Relaxed structures: Im-3m Li(110) on Cmcm NiB(010)

6 cells of Li(110) on 6 of NiB(010), with [1-1-1] along [001]; the film is strained by +2.5% and −1.6% in the plane and −0.7% along its normal. The learned potential PET-MAD placed the film on the substrate, for up to three pairs of terminations. DFT then relaxed up to 6 Å on each side of the interface, with the rest of the substrate held and the rest of the film rigid, and the same atoms of each slab alone.

The interface (B36Li30Ni36), relaxed in r2SCAN+rVV10:
102
Lattice="0 5.918 0 -8.7238 0 0 0 0 33.6" pbc="T T F"
Ni -8.722 0.741 6.504
Ni -5.814 0.741 6.504
Ni -2.906 0.741 6.504
Ni -8.722 3.7 6.504
Ni -5.814 3.7 6.504
Ni -2.906 3.7 6.504
B -7.269 2.22 6.915
B -4.362 2.22 6.915
B -1.454 2.22 6.915
B -7.269 5.179 6.915
B -4.362 5.179 6.915
B -1.454 5.179 6.915
B -7.269 0.741 7.943
B -4.361 0.741 7.943
B -1.453 0.741 7.943
B -7.269 3.7 7.943
B -4.361 3.7 7.943
B -1.453 3.7 7.943
Ni -5.817 2.22 8.551
Ni -2.91 2.22 8.551
Ni -0.002 2.22 8.551
Ni -5.817 5.179 8.551
Ni -2.91 5.179 8.551
Ni -0.002 5.179 8.551
Ni -7.272 0.74 10.039
Ni -4.364 0.74 10.039
Ni -1.456 0.74 10.039
Ni -7.272 3.699 10.039
Ni -4.364 3.699 10.039
Ni -1.456 3.699 10.039
B -5.816 2.219 10.601
B -2.908 2.219 10.601
B 0 2.219 10.601
B -5.816 5.178 10.601
B -2.908 5.178 10.601
B 0 5.178 10.601
B -5.817 0.74 11.607
B -2.909 0.74 11.607
B -0.001 0.74 11.607
B -5.817 3.699 11.607
B -2.909 3.699 11.607
B -0.001 3.699 11.607
Ni -7.27 2.219 12.193
Ni -4.362 2.219 12.193
Ni -1.454 2.219 12.193
Ni -7.27 5.178 12.193
Ni -4.362 5.178 12.193
Ni -1.454 5.178 12.193
Ni -5.816 0.739 13.673
Ni -2.908 0.74 13.673
Ni 0 0.739 13.673
Ni -5.816 3.698 13.673
Ni -2.908 3.699 13.673
Ni 0 3.698 13.673
B -7.27 2.218 14.284
B -4.362 2.219 14.283
B -1.454 2.219 14.284
B -7.27 5.177 14.284
B -4.362 5.178 14.283
B -1.454 5.178 14.283
B -7.27 0.739 15.293
B -4.362 0.739 15.291
B -1.454 0.74 15.293
B -7.27 3.698 15.293
B -4.362 3.698 15.291
B -1.454 3.699 15.293
Ni -5.816 2.214 15.768
Ni -2.908 2.223 15.767
Ni 0 2.218 15.767
Ni -5.815 5.173 15.768
Ni -2.908 5.182 15.767
Ni 0 5.177 15.767
Li -7.277 0.679 17.601
Li -4.363 0.741 17.594
Li -1.451 0.792 17.6
Li -7.274 3.638 17.601
Li -4.361 3.7 17.594
Li -1.449 3.752 17.6
Li -5.819 1.784 19.991
Li -0.004 2.191 19.991
Li -2.905 2.685 19.998
Li -5.816 4.744 19.99
Li -0.002 5.15 19.991
Li -2.903 5.644 19.999
Li -7.268 0.224 22.428
Li -1.452 1.21 22.428
Li -4.36 2.197 22.428
Li -7.268 3.183 22.428
Li -1.452 4.17 22.428
Li -4.36 5.156 22.428
Li -2.9 0.219 24.832
Li -5.808 1.205 24.832
Li -8.716 2.191 24.832
Li -2.9 3.178 24.832
Li -5.808 4.164 24.832
Li -8.716 5.15 24.832
Li -7.268 0.225 27.181
Li -1.452 1.212 27.181
Li -4.36 2.198 27.181
Li -7.268 3.184 27.181
Li -1.452 4.171 27.181
Li -4.36 5.157 27.181

The strained slab of Im-3m Li(110) alone (Li30), relaxed in r2SCAN+rVV10:
30
Lattice="0 5.918 0 -8.7238 0 0 0 0 23.04" pbc="T T F"
Li -7.268 0.221 6.77
Li -1.453 1.208 6.77
Li -4.361 2.194 6.77
Li -7.268 3.18 6.77
Li -1.453 4.167 6.77
Li -4.361 5.153 6.77
Li -2.902 0.216 9.118
Li -5.81 1.203 9.118
Li -8.718 2.189 9.118
Li -2.902 3.175 9.118
Li -5.81 4.162 9.118
Li -8.718 5.148 9.118
Li -7.267 0.219 11.517
Li -1.452 1.205 11.517
Li -4.359 2.191 11.517
Li -7.267 3.178 11.517
Li -1.452 4.164 11.517
Li -4.359 5.15 11.517
Li -2.9 0.213 13.92
Li -5.808 1.199 13.92
Li -8.716 2.185 13.92
Li -2.9 3.172 13.92
Li -5.808 4.158 13.92
Li -8.716 5.144 13.92
Li -7.268 0.22 16.27
Li -1.452 1.206 16.27
Li -4.36 2.192 16.27
Li -7.268 3.179 16.27
Li -1.452 4.165 16.27
Li -4.36 5.151 16.27
